Relaxed structures from a DFT study of one HF molecule in organosilicate glass (SiCOH) with one methyl group to each Si (modelled as Si22C22O33H66)

They can include metastable forms, forms that only their symmetry keeps from distorting, and reference structures, such as a clean host or a free molecule. Many lattices were held, and may come from another functional. Learned potentials proposed many of the starting structures, and made any amorphous part.

A cell of the film with one added HF (22 C, 1 F, 67 H, 33 O and 22 Si atoms), relaxed in r2SCAN+rVV10:
145
Lattice="11.8319 -0.1017 0.5703 -0.1065 12.2159 -0.0664 0.5727 -0.072 11.2829" pbc="T T T"
H 1.587 7.685 0.268
Si 1.66 0.915 0.36
H 2.542 6.208 0.503
H 11.215 1.657 0.682
O 5.109 1.844 0.687
O 1.136 11.623 0.742
H 8.299 4.025 0.778
O 11.548 5.056 0.853
H 4.608 6.181 0.9
C 1.846 6.902 0.984
C 5.338 5.399 1.13
Si 7.262 11.265 1.171
H 4.796 4.463 1.301
O 7.157 9.66 1.407
H 9.707 11.473 1.394
Si 0.356 5.987 1.539
H 3.222 9.575 1.581
O 2.03 1.798 1.681
Si 8.116 8.377 1.652
H 8.993 0.801 1.774
H 2.367 7.36 1.829
O 5.954 11.948 1.88
C 8.83 11.936 1.859
Si 1.06 10.652 2.048
Si 5.553 1.26 2.136
O 7.219 7.191 2.241
O 11.818 9.372 2.293
C 2.746 10.032 2.454
Si 6.325 5.89 2.597
O 6.731 2.177 2.712
H 9.761 3.02 2.702
O 0.765 4.926 2.701
O 11.057 6.879 2.716
O 9.266 8.792 2.719
H 3.39 10.861 2.774
H 8.881 11.742 2.935
O 4.234 1.296 3.089
Si 2.77 1.996 3.101
O 7.34 4.726 3.076
Si 10.79 8.422 3.144
H 2.733 9.301 3.27
O 0.439 11.491 3.307
O 2.915 3.574 3.437
C 9.326 2.863 3.696
Si 7.511 3.225 3.7
H 6.401 9.749 3.823
Si 1.843 4.728 3.895
O 5.358 6.255 3.853
H 9.539 1.835 4.003
O 2.705 6.098 4.113
O 1.883 1.352 4.286
H 9.845 3.546 4.38
H 7.059 8.307 4.597
Si 1.014 0.044 4.72
H 0.252 8.801 4.652
Si 4.107 6.513 4.841
C 6.634 9.294 4.791
F 6.31 0.099 5.012
C 11.021 8.641 4.959
H 0.258 3.423 5.227
O 4.036 8.117 5.154
H 5.502 11.722 5.221
H 5.656 3.288 5.284
H 10.54 9.559 5.312
H 7.395 9.915 5.275
C 6.739 3.154 5.378
C 0.938 4.256 5.429
H 10.589 7.799 5.506
O 1.872 11.287 5.53
H 10.715 1.11 5.767
H 6.907 2.179 5.845
H 0.342 5.1 5.795
Si 5.112 9.161 5.799
H 4.032 1.423 5.913
O 4.428 10.658 5.853
H 7.125 3.937 6.038
H 1.616 3.947 6.23
H 8.447 7.613 6.229
C 11.401 0.45 6.306
H 4.12 4.508 6.297
C 4.292 5.582 6.425
H 9.125 5.988 6.387
H 7.373 6.222 6.38
Si 3.131 11.417 6.567
H 10.728 11.792 6.576
C 8.319 6.648 6.727
C 3.75 0.961 6.863
H 5.288 5.706 6.859
H 7.387 11.77 7.109
H 11.746 0.985 7.198
H 3.569 5.953 7.158
H 2.942 1.553 7.31
H 9.586 3.536 7.271
O 5.416 8.669 7.309
H 4.617 1.006 7.53
H 8.496 10.633 7.907
H 8.262 2.603 7.987
H 1.552 5.672 8.041
H 2.391 9.533 7.977
C 7.957 11.582 8.026
C 2.674 10.579 8.145
H 8.808 0.161 8.19
C 9.256 3.021 8.18
H 9.945 2.187 8.354
Si 8.364 6.87 8.556
H 1.813 11.086 8.595
H 4.348 3.067 8.701
H 1.879 4.174 8.917
O 9.747 7.636 8.948
Si 5.77 8.629 8.893
H 3.487 10.619 8.876
C 1.683 5.244 9.039
O 7.145 7.799 9.075
O 8.275 5.439 9.331
H 11.567 9.96 9.273
O 5.956 10.145 9.443
H 2.563 5.706 9.491
Si 6.864 11.492 9.502
O 5.957 0.549 9.619
H 5.787 3.645 9.554
Si 9.245 4.15 9.646
H 3.453 8.159 9.614
C 4.816 3.154 9.685
H 4.489 6.716 9.681
H 0.551 1.015 9.866
O 10.771 4.692 9.86
C 4.455 7.796 9.854
C 11.031 9.823 10.219
H 10.179 10.513 10.224
H 4.196 3.815 10.301
Si 10.459 8.082 10.345
H 1.078 2.625 10.41
Si 5.006 1.519 10.512
Si 11.986 5.47 10.578
O 11.722 7.083 10.59
O 3.566 0.773 10.705
C 0.831 1.613 10.741
H 4.627 7.966 10.921
O 7.772 11.486 10.851
H 11.707 10.091 11.037
H 7.652 3.016 11.191
C 8.705 3.308 11.192
H 9.298 2.396 11.335
H 6.553 5.204 11.535
O 9.379 7.853 11.545

A cell of the film with one added HF (22 C, 1 F, 67 H, 33 O and 22 Si atoms), relaxed in r2SCAN+rVV10:
145
Lattice="11.8319 -0.1017 0.5703 -0.1065 12.2159 -0.0664 0.5727 -0.072 11.2829" pbc="T T T"
H 1.668 7.622 0.227
Si 1.736 0.878 0.394
H 2.643 6.162 0.494
O 8.978 7.913 0.468
H 11.329 1.721 0.747
O 5.203 1.822 0.696
O 11.62 5.014 0.734
H 8.326 4.492 0.831
H 4.838 6.488 0.754
O 1.193 11.59 0.774
C 1.917 6.841 0.95
H 4.797 4.757 1.139
C 5.451 5.632 1.053
Si 7.335 11.241 1.224
Si 0.415 5.911 1.445
H 9.783 11.53 1.352
H 9.035 0.866 1.499
H 3.331 9.573 1.629
O 7.327 9.657 1.608
O 2.111 1.747 1.721
H 2.399 7.305 1.815
Si 8.262 8.361 1.84
O 0.109 9.406 1.752
C 8.904 12.039 1.763
O 6.042 11.943 1.948
Si 1.145 10.622 2.085
Si 5.631 1.26 2.152
O 7.407 7.148 2.439
C 2.841 10.033 2.494
H 9.653 3.697 2.564
O 0.787 4.841 2.61
O 11.096 6.81 2.593
O 6.823 2.169 2.723
Si 6.256 6.017 2.66
H 3.469 10.872 2.817
O 9.412 8.784 2.95
H 8.99 12.029 2.855
O 4.329 1.319 3.127
Si 2.834 1.956 3.148
Si 10.982 8.311 3.192
H 2.827 9.306 3.315
O 0.498 11.428 3.343
O 6.936 4.738 3.372
C 9.345 3.26 3.517
O 2.92 3.54 3.479
H 9.754 2.245 3.566
H 5.621 9.631 3.556
Si 7.507 3.258 3.74
O 5.152 6.617 3.686
Si 1.795 4.668 3.872
O 2.597 6.061 4.143
H 9.091 9.938 4.093
O 1.966 1.267 4.316
H 9.818 3.852 4.31
H 0.643 8.276 4.548
H 6.821 8.716 4.479
C 6.095 9.532 4.535
Si 0.918 0.087 4.741
H 6.64 10.457 4.744
Si 4.009 6.519 4.829
F 9.054 10.597 4.787
C 11.399 8.34 4.981
H 10.65 1.292 5.296
C 0.823 4.182 5.358
O 3.805 8.021 5.42
H 5.963 2.545 5.532
C 7.029 2.784 5.466
H 10.871 7.539 5.507
H 11.138 9.289 5.457
H 11.963 3.268 5.689
H 7.584 1.889 5.773
H 4.579 4.322 5.786
Si 4.857 9.21 5.838
O 1.534 11.391 5.805
C 11.191 0.66 6.006
H 3.837 1.369 6.081
O 4.015 10.556 6.113
H 7.247 3.576 6.19
H 1.475 3.838 6.167
C 4.463 5.338 6.173
H 10.42 12.049 6.211
H 12.069 4.929 6.299
H 7.44 6.413 6.327
H 8.487 7.835 6.313
H 9.193 6.208 6.387
H 5.402 5.622 6.659
C 8.363 6.833 6.738
Si 2.834 11.433 6.807
H 11.396 1.249 6.905
H 3.688 5.32 6.947
C 3.575 0.946 7.055
H 7.364 11.475 7.14
O 5.618 8.738 7.198
H 2.841 1.607 7.531
H 9.521 3.142 7.468
H 4.478 0.931 7.673
H 1.647 5.764 7.957
H 8.51 10.441 7.996
C 7.944 11.379 8.064
H 8.771 -0.015 8.161
H 1.955 9.676 8.294
H 8.184 2.397 8.363
C 2.366 10.682 8.427
C 9.193 2.813 8.46
Si 8.331 6.904 8.581
H 4.485 3.027 8.692
H 1.804 4.165 8.701
H 9.86 2.003 8.78
Si 5.723 8.598 8.809
C 1.707 5.235 8.914
H 1.609 11.282 8.939
O 7.055 7.732 9.136
O 9.664 7.672 9.103
H 3.329 8.02 9.113
H 3.234 10.624 9.093
O 8.27 5.407 9.223
H 11.448 10.014 9.302
H 2.612 5.567 9.424
H 4.42 6.643 9.383
C 4.291 7.719 9.534
O 5.856 10.072 9.489
Si 6.846 11.364 9.539
H 5.859 3.631 9.632
O 6.031 0.491 9.651
C 4.896 3.111 9.701
Si 9.249 4.181 9.7
O 10.786 4.738 9.76
H 0.588 1.019 9.929
H 4.226 3.748 10.29
C 11.006 9.845 10.289
H 1.215 2.607 10.428
Si 10.491 8.092 10.436
H 10.131 10.498 10.373
Si 5.084 1.477 10.528
Si 12.029 5.478 10.475
O 11.775 7.092 10.544
H 4.259 7.903 10.61
O 3.648 0.734 10.749
C 0.922 1.615 10.784
O 7.743 11.306 10.896
H 11.739 10.13 11.049
C 8.783 3.608 11.387
H 7.76 3.228 11.459
H 6.744 5.379 11.534
H 9.46 2.8 11.689

A cell of the film with one added HF (22 C, 1 F, 67 H, 33 O and 22 Si atoms), relaxed in r2SCAN+rVV10:
145
Lattice="11.8319 -0.1017 0.5703 -0.1065 12.2159 -0.0664 0.5727 -0.072 11.2829" pbc="T T T"
H 1.788 7.467 0.229
H 6.431 5.502 0.342
Si 1.739 0.981 0.516
H 2.675 5.957 0.523
O 8.792 7.843 0.45
H 5.042 6.541 0.65
H 3.305 9.515 0.718
O 5.221 1.812 0.755
H 8.337 4.094 0.778
O 11.577 5.005 0.834
H 11.361 1.889 0.876
C 5.623 5.704 1.049
C 1.997 6.691 0.97
O 1.164 11.736 0.992
H 4.97 4.825 1.088
Si 7.374 11.288 1.333
Si 0.448 5.877 1.523
H 9.829 11.6 1.46
O 7.326 9.697 1.662
C 3.161 9.874 1.742
H 9.058 0.903 1.824
O 2.179 1.895 1.796
H 2.521 7.15 1.812
O 0.275 9.415 1.813
Si 8.27 8.396 1.881
H 3.873 10.694 1.904
C 8.945 12.039 1.931
Si 1.46 10.509 2.024
O 6.106 12.013 2.085
Si 5.675 1.327 2.227
H 3.429 9.073 2.438
O 7.427 7.245 2.628
H 9.591 3.686 2.697
O 0.791 4.806 2.701
Si 6.243 6.131 2.724
O 11.213 6.845 2.689
O 6.848 2.291 2.753
O 9.528 8.84 2.808
H 9.023 11.87 3.01
O 4.383 1.405 3.212
Si 2.891 2.038 3.235
Si 11.042 8.377 3.197
O 6.806 4.842 3.524
O 2.952 3.602 3.649
O 5.036 6.758 3.615
H 5.618 9.928 3.621
O 1.354 11.036 3.564
C 9.261 3.462 3.717
Si 7.419 3.37 3.852
H 9.734 2.525 4.025
Si 1.78 4.705 3.987
H 10.892 0.687 4.162
O 2.533 6.131 4.238
O 2.017 1.281 4.366
H 9.647 4.26 4.362
H 6.744 8.949 4.564
C 6.026 9.773 4.621
Si 1.08 -0.01 4.675
H 0.555 8.438 4.673
Si 3.962 6.665 4.828
H 6.57 10.683 4.902
C 11.323 8.469 5.015
C 11.131 0.33 5.17
H 10.382 11.685 5.314
O 3.739 8.182 5.375
H 11.007 9.423 5.446
H 5.766 2.575 5.492
C 6.838 2.8 5.518
C 0.801 4.204 5.463
H 10.767 7.676 5.52
H 7.359 1.877 5.801
H 11.977 3.26 5.791
H 4.68 4.539 5.828
Si 4.713 9.411 5.845
H 10.875 1.115 5.889
O 3.773 10.716 6.046
O 1.317 11.719 6.144
C 4.516 5.556 6.193
H 8.501 7.548 6.186
H 3.592 1.606 6.325
H 7.014 3.537 6.308
H 1.446 3.897 6.292
H 7.683 5.987 6.325
H 12.004 4.929 6.383
H 9.439 6.072 6.482
H 5.446 5.908 6.651
C 8.505 6.593 6.723
H 3.755 5.514 6.981
Si 2.765 11.583 6.978
C 3.547 1.067 7.275
H 9.495 3.464 7.27
O 5.419 9.013 7.253
H 7.419 11.534 7.263
H 4.556 1.017 7.694
H 12.115 -0.119 7.811
H 2.914 1.635 7.967
H 8.31 2.446 8.104
H 1.632 5.808 8.076
H 8.568 10.489 8.119
C 9.276 2.951 8.214
C 8 11.425 8.186
H 8.832 0.026 8.308
H 10.044 2.185 8.368
H 2.009 9.712 8.384
F 11.488 0.232 8.45
Si 8.341 6.839 8.545
C 2.394 10.722 8.564
H 4.546 3.067 8.764
H 1.795 4.197 8.791
Si 5.708 8.644 8.805
O 7.004 7.679 8.884
C 1.686 5.261 9.024
O 9.616 7.682 9.101
H 1.646 11.268 9.146
H 4.315 6.706 9.15
H 3.298 10.653 9.18
O 8.267 5.4 9.309
H 3.333 8.169 9.362
H 11.466 9.993 9.487
Si 9.257 4.127 9.64
H 2.582 5.59 9.552
C 4.313 7.725 9.55
O 5.985 10.022 9.629
O 5.987 0.449 9.72
Si 6.888 11.379 9.65
C 4.925 3.117 9.786
H 5.892 3.634 9.764
O 10.776 4.695 9.835
H 0.546 1.083 10.086
H 4.241 3.745 10.37
C 10.945 9.801 10.428
H 1.247 2.665 10.482
Si 10.387 8.056 10.487
H 10.098 10.493 10.466
Si 5.08 1.47 10.6
Si 11.986 5.462 10.571
O 11.675 7.065 10.633
H 4.45 7.652 10.631
O 3.632 0.758 10.848
C 0.928 1.706 10.902
O 7.771 11.42 11.015
C 8.753 3.331 11.225
H 7.712 3.004 11.254
H 11.63 10.035 11.25
H 9.385 2.452 11.4

A cell of the film with one added HF (22 C, 1 F, 67 H, 33 O and 22 Si atoms), relaxed in r2SCAN+rVV10:
145
Lattice="11.8319 -0.1017 0.5703 -0.1065 12.2159 -0.0664 0.5727 -0.072 11.2829" pbc="T T T"
H 1.623 7.675 0.301
Si 1.522 1.017 0.515
H 7.964 3.656 0.585
H 2.572 6.201 0.591
O 4.896 1.792 0.665
H 4.768 6.373 0.768
O 1.335 11.656 0.826
O 11.544 5.075 0.977
C 5.397 5.519 1.036
C 1.877 6.915 1.045
Si 7.167 11.247 1.112
H 4.75 4.648 1.19
O 7.112 9.639 1.338
H 9.607 11.488 1.29
H 11.033 1.455 1.375
Si 0.377 6.03 1.63
Si 8.107 8.386 1.623
H 8.874 0.802 1.697
H 3.297 9.539 1.712
O 2.045 1.88 1.782
O 0.041 9.546 1.758
C 8.734 11.936 1.776
H 2.395 7.395 1.878
O 5.867 11.926 1.857
Si 5.474 1.247 2.078
Si 1.155 10.675 2.123
O 7.261 7.225 2.332
O 6.711 2.153 2.55
H 9.788 3.021 2.592
Si 6.36 5.896 2.554
O 9.301 8.878 2.603
C 2.8 9.991 2.576
O 0.779 4.983 2.807
O 11.097 6.958 2.789
H 8.813 11.728 2.848
O 7.369 4.686 2.932
H 3.452 10.796 2.939
O 4.249 1.335 3.145
Si 10.793 8.515 3.138
Si 2.791 2.055 3.202
H 2.737 9.245 3.375
O 0.523 11.549 3.352
Si 7.517 3.184 3.546
O 2.953 3.63 3.528
C 9.33 2.818 3.567
O 5.39 6.137 3.832
H 6.303 9.959 3.766
H 9.56 1.788 3.853
Si 1.872 4.781 3.987
O 2.743 6.146 4.176
H 9.817 3.489 4.285
O 1.903 1.415 4.379
H 7.218 8.622 4.471
C 6.654 9.527 4.708
Si 1.072 0.074 4.795
Si 4.19 6.483 4.857
C 10.887 8.793 4.957
H 5.658 3.219 5.144
O 4.204 8.08 5.146
C 6.738 3.057 5.218
H 10.444 9.756 5.229
H 7.338 10.243 5.178
H 0.275 3.492 5.306
H 11.923 8.787 5.314
C 0.975 4.305 5.524
H 10.345 8.007 5.491
H 4.476 1.113 5.646
H 6.892 2.061 5.649
O 1.957 11.33 5.574
Si 5.225 9.17 5.802
H 10.751 1.094 5.856
H 7.146 3.795 5.917
H 0.398 5.157 5.904
O 4.416 10.53 6.08
H 1.64 3.959 6.321
H 4.193 4.451 6.267
H 8.282 7.56 6.272
C 11.448 0.435 6.382
C 4.35 5.523 6.427
H 9.11 5.996 6.376
H 7.342 6.078 6.409
C 4.03 0.973 6.635
Si 3.213 11.481 6.625
H 10.793 11.763 6.648
C 8.255 6.575 6.747
H 3.29 1.758 6.801
H 5.33 5.65 6.896
H 3.598 5.864 7.146
H 6.957 11.791 7.103
H 9.992 3.676 7.235
O 5.751 8.557 7.212
H 11.807 0.958 7.276
H 4.828 1.075 7.377
H 8.543 2.733 7.62
H 8.331 10.912 7.799
C 9.51 3.069 8.01
C 7.623 11.731 7.972
H 8.3 0.446 8.098
H 2.249 9.828 8.134
H 10.137 2.187 8.173
H 1.618 5.596 8.185
C 2.612 10.855 8.261
F 1.756 1.813 8.53
H 4.388 3.082 8.599
Si 8.338 6.745 8.582
H 1.771 11.454 8.626
Si 5.799 8.482 8.829
O 9.725 7.521 8.945
H 1.797 4.058 9.038
H 3.39 10.853 9.031
H 3.383 8.011 9.117
H 2.333 1.544 9.248
C 1.679 5.137 9.178
O 7.112 7.609 9.199
H 5.983 3.387 9.305
O 8.298 5.288 9.309
H 11.57 9.885 9.294
H 4.399 6.585 9.415
C 4.946 3.124 9.539
O 5.927 9.976 9.452
Si 6.645 11.425 9.501
Si 9.305 4.021 9.582
C 4.327 7.668 9.552
O 5.573 0.327 9.708
H 2.567 5.531 9.675
O 10.757 4.602 10.028
H 4.531 3.941 10.141
C 10.983 9.747 10.208
H 10.129 10.432 10.167
Si 10.421 8.001 10.338
Si 4.827 1.543 10.469
O 3.218 1.153 10.594
O 11.694 7.028 10.623
H 4.29 7.869 10.626
H 7.676 2.538 10.735
Si 11.98 5.418 10.683
O 7.619 11.501 10.802
H 11.889 0.867 10.984
C 8.648 2.987 10.957
H 11.617 10.024 11.058
H 9.35 2.173 11.171
H 12.334 2.507 11.507
H 6.633 5.247 11.47
O 9.318 7.784 11.52
C 12.295 1.458 11.811
